Relaxed structures from a DFT study of interstitial F in amorphous In-Ga-Zn oxide (In:Ga:Zn = 2:1:2)

They can include metastable forms and reference structures, such as a clean host or a free molecule. Learned potentials proposed many of the starting structures, and made any amorphous part.

A periodic cell (FGa14In28O91Zn28, charge -1), relaxed in r2SCAN:
162
Lattice="12.7584 0 0 0 12.7584 0 0 0 12.7584" pbc="T T T"
O 3.15 8.365 0.112
Zn 4.413 10.113 0.135
O 3.722 1.843 0.152
Zn 11.227 2.897 0.205
Zn 4.573 6.901 0.225
In 0.519 5.677 0.305
O 9.115 0.456 0.46
In 8.308 5.362 0.483
Zn 10.241 10.618 0.551
Ga 0.67 11.848 0.561
In 5.79 2.651 0.653
O 10.834 8.616 0.684
O 9.553 3.766 1.037
In 7.359 9.199 1.126
O 6.112 11.034 1.081
O 11.721 11.739 1.321
Zn 12.641 8.957 1.416
O 1.619 2.81 1.508
O 8.242 7.177 1.492
O 0.924 7.231 1.687
O 1.907 12.631 1.704
O 11.362 1.941 1.972
O 4.187 6.495 1.99
O 6.997 1.68 2.066
In 9.035 1.857 2.086
O 4.542 3.37 2.138
O 12.336 4.842 2.071
O 3.678 10.145 2.073
In 2.78 8.134 2.233
O 9.079 10.027 2.21
In 3.205 1.672 2.317
Ga 11.382 0.209 2.613
Zn 0.142 3.062 2.644
Zn 10.444 4.459 2.641
In 9.895 8.064 2.6
O 1.018 9.98 2.714
Ga 2.345 11.227 2.767
Ga 4.818 5.03 2.875
O 6.694 5.113 2.98
O 6.346 8.83 2.986
In 5.397 10.847 3.062
O 4.417 0.121 3.273
Zn 12.538 6.575 3.253
Zn 7.142 6.968 3.255
O 11.756 8.497 3.373
O 9.725 0.273 3.492
Zn 8.714 11.312 3.508
O 10.52 6.091 3.568
Zn 6.163 1.04 3.667
O 9.311 3.215 3.811
O 6.956 11.947 4.024
O 12.553 12.447 3.957
O 3.014 8.085 4.275
In 12.324 10.276 4.285
O 3.096 2.056 4.436
Zn 7.539 4.064 4.394
O 8.665 7.754 4.355
O 3.894 4.991 4.467
O 12.527 2.67 4.567
O 2.488 11.474 4.572
O 0.717 6.212 4.92
O 6.313 2.512 4.999
Zn 6.253 8.673 4.981
O 10.302 10.703 4.987
Ga 3.261 0.32 5.079
Zn 2.741 6.378 5.076
O 4.952 10.151 5.101
Ga 0.178 0.954 5.229
Ga 9.733 6.369 5.247
F 6.106 6.78 5.202
Zn 0.385 4.377 5.461
In 2.938 9.672 5.546
In 10.392 2.927 5.576
In 4.333 3.345 5.591
Zn 9.835 12.501 5.559
Zn 9.343 9.138 5.667
O 8.383 5.228 5.765
O 0.719 9.504 5.887
O 11.296 4.696 6.147
Zn 12.755 7.573 6.139
O 10.73 7.693 6.146
O 7.512 9.667 6.097
In 6.342 11.461 6.063
O 1.662 0.634 6.211
O 4.7 0.101 6.255
O 11.331 0.868 6.284
O 8.098 12.743 6.425
Zn 7.316 1.922 6.554
O 1.911 3.874 6.571
O 8.982 2.679 7.035
O 2.47 6.785 6.997
O 5.667 4.326 7.075
In 7.038 5.965 7.258
Zn 1.831 2.102 7.486
O 3.855 2.404 7.605
O 5.686 7.577 7.745
O 3.032 9.739 7.663
Ga 2.02 5.201 7.845
O 8.55 7.486 7.857
Ga 4.718 0.783 7.958
Zn 11.468 4.807 8.029
In 0.863 9.87 7.982
Ga 11.753 0.432 8.105
O 12.613 8.033 8.138
In 7.131 9.093 8.137
Zn 10.608 7.86 8.156
O 6.017 11.049 8.217
O 6.506 1.207 8.314
In 3.718 7.726 8.397
O 8.827 10.379 8.528
O 12.365 11.495 8.5
In 8.132 12.305 8.478
O 0.327 1.61 8.576
Ga 4.746 3.792 8.557
Zn 9.497 2.558 8.84
O 10.099 0.551 8.923
O 0.528 5.021 8.872
O 3.493 5.051 8.966
O 10.557 6.088 9.15
O 3.655 0.111 9.261
O 11.075 3.472 9.387
O 7.521 5.494 9.359
In 4.101 10.83 9.405
Zn 0.272 6.803 9.629
Ga 8.796 6.838 9.733
O 4.567 8.92 9.947
O 2.27 7.264 9.954
O 1.521 10.123 9.954
O 5.432 3.292 10.144
O 10.191 8.374 10.141
O 7.505 8.342 10.228
In 0.057 2.749 10.337
In 6.853 1.775 10.355
In 9.108 10.074 10.53
O 8.742 2.47 10.608
In 12.672 11.297 10.624
O 7.939 12.46 10.565
Zn 10.613 4.826 10.73
Zn 6.389 4.91 10.757
Zn 3.152 5.707 10.767
Ga 5.845 8.046 10.892
O 2.026 2.456 10.958
In 9.864 0.637 11.192
O 5.053 6.354 11.168
In 3.08 0.503 11.345
O 10.713 11.331 11.292
In 1.706 8.676 11.464
O 3.971 11.354 11.49
O 11.612 1.591 11.623
O 9.404 6.11 11.596
O 0.033 7.194 11.565
O 1.08 12.637 11.704
Zn 10.851 7.64 11.8
O 12.164 4.289 11.901
O 6.087 1.068 12.097
O 2.43 4.992 12.393
O 8.393 10.365 12.426
Ga 2.398 3.161 12.622
O 6.656 4.366 12.596
O 0.549 10.097 12.6
O 5.798 8.529 12.664
In 7.313 12.268 12.715

A periodic cell (FGa14In28O91Zn28, charge -1), relaxed in HSE06:
162
Lattice="12.7584 0 0 0 12.7584 0 0 0 12.7584" pbc="T T T"
O 3.729 1.821 0.137
O 3.14 8.381 0.124
Zn 4.407 10.127 0.137
Zn 11.215 2.896 0.21
Zn 4.579 6.941 0.238
In 0.526 5.665 0.309
O 9.09 0.468 0.461
In 8.329 5.365 0.465
Zn 10.239 10.603 0.547
Ga 0.661 11.833 0.559
In 5.81 2.664 0.661
O 10.83 8.607 0.684
O 9.55 3.776 1.049
In 7.352 9.205 1.12
O 6.117 11.044 1.081
O 11.711 11.746 1.313
Zn 12.639 8.946 1.426
O 1.635 2.78 1.515
O 8.235 7.171 1.479
O 0.93 7.223 1.688
O 1.904 12.613 1.692
O 11.354 1.94 1.977
O 4.178 6.505 1.995
O 7.007 1.753 2.106
In 9.037 1.865 2.089
O 4.519 3.39 2.09
O 12.346 4.838 2.075
O 3.675 10.147 2.082
In 2.777 8.135 2.242
O 9.066 10.018 2.197
In 3.228 1.665 2.307
Ga 11.374 0.208 2.607
Zn 0.152 3.052 2.637
In 9.886 8.065 2.587
Zn 10.454 4.455 2.653
O 1.008 9.988 2.728
Ga 2.337 11.225 2.768
Ga 4.798 5.029 2.871
O 6.664 5.117 3.005
O 6.343 8.842 2.969
In 5.392 10.856 3.057
Zn 7.124 6.969 3.234
O 4.428 0.124 3.251
Zn 12.537 6.574 3.258
O 11.741 8.502 3.367
O 9.719 0.273 3.48
Zn 8.713 11.314 3.491
O 10.505 6.101 3.563
Zn 6.169 1.042 3.675
O 9.324 3.215 3.823
O 6.951 11.94 4.025
O 12.535 12.442 3.956
O 8.652 7.771 4.33
O 2.988 8.108 4.279
In 12.316 10.273 4.282
O 3.152 2.057 4.427
Zn 7.539 4.065 4.398
O 3.885 4.984 4.465
O 12.535 2.665 4.561
O 2.506 11.486 4.566
O 0.717 6.221 4.929
O 6.32 2.511 5.024
Zn 6.265 8.693 4.961
O 10.299 10.706 4.97
Ga 3.273 0.329 5.078
Zn 2.75 6.394 5.085
O 4.951 10.161 5.094
Ga 0.171 0.952 5.218
Ga 9.697 6.393 5.226
F 6.097 6.811 5.21
Zn 0.393 4.378 5.47
In 2.938 9.693 5.546
In 10.402 2.934 5.576
In 4.354 3.356 5.592
Zn 9.841 12.502 5.555
Zn 9.337 9.146 5.655
O 8.369 5.25 5.77
O 0.712 9.527 5.885
Zn 12.732 7.589 6.123
O 10.706 7.693 6.138
O 7.509 9.671 6.105
In 6.344 11.455 6.061
O 1.665 0.655 6.183
O 11.316 4.667 6.161
O 4.704 0.086 6.258
O 11.337 0.863 6.284
O 8.1 12.721 6.436
Zn 7.336 1.903 6.565
O 1.913 3.879 6.583
O 9.005 2.663 7.028
O 2.523 6.776 7.014
O 5.647 4.353 7.081
In 7.028 5.973 7.274
Zn 1.828 2.106 7.476
O 3.871 2.4 7.59
O 3.019 9.758 7.664
O 5.687 7.582 7.777
Ga 4.727 0.787 7.949
Ga 2.038 5.204 7.85
O 8.54 7.487 7.861
Zn 11.489 4.808 8.04
In 0.853 9.874 7.976
Ga 11.76 0.427 8.103
O 12.607 8.042 8.117
In 7.139 9.087 8.135
Zn 10.605 7.839 8.155
O 6.027 11.039 8.21
O 6.511 1.191 8.322
In 3.718 7.767 8.399
O 8.812 10.378 8.549
O 12.374 11.499 8.5
In 8.145 12.299 8.483
O 0.33 1.601 8.582
Ga 4.744 3.784 8.556
Zn 9.529 2.549 8.839
O 0.532 5.073 8.848
O 10.106 0.537 8.923
O 3.468 4.991 9.001
O 10.527 6.075 9.139
O 3.682 0.11 9.264
O 11.104 3.465 9.397
O 7.505 5.507 9.364
In 4.17 10.852 9.403
Zn 0.317 6.839 9.614
Ga 8.791 6.831 9.732
O 4.577 8.943 9.945
O 2.3 7.277 9.966
O 1.429 10.058 9.964
O 5.458 3.283 10.126
O 10.187 8.366 10.143
O 7.503 8.339 10.229
In 6.856 1.767 10.356
In 0.04 2.695 10.364
In 9.102 10.05 10.535
O 8.741 2.442 10.588
In 12.643 11.271 10.622
O 7.927 12.461 10.56
Zn 10.655 4.842 10.723
Zn 6.376 4.909 10.763
Zn 3.158 5.707 10.776
Ga 5.844 8.048 10.885
O 1.996 2.422 10.985
In 9.844 0.627 11.194
O 5.054 6.365 11.184
In 3.049 0.489 11.342
O 10.696 11.321 11.283
In 1.695 8.668 11.484
O 3.964 11.361 11.477
O 11.582 1.575 11.636
O 9.416 6.105 11.594
O 0.045 7.177 11.568
O 1.062 12.6 11.69
Zn 10.862 7.634 11.795
O 12.172 4.275 11.914
O 6.132 1.093 12.12
O 2.416 4.969 12.392
O 8.383 10.362 12.417
Ga 2.408 3.142 12.631
O 6.681 4.368 12.6
O 0.543 10.084 12.617
O 5.8 8.549 12.652
In 7.314 12.26 12.702
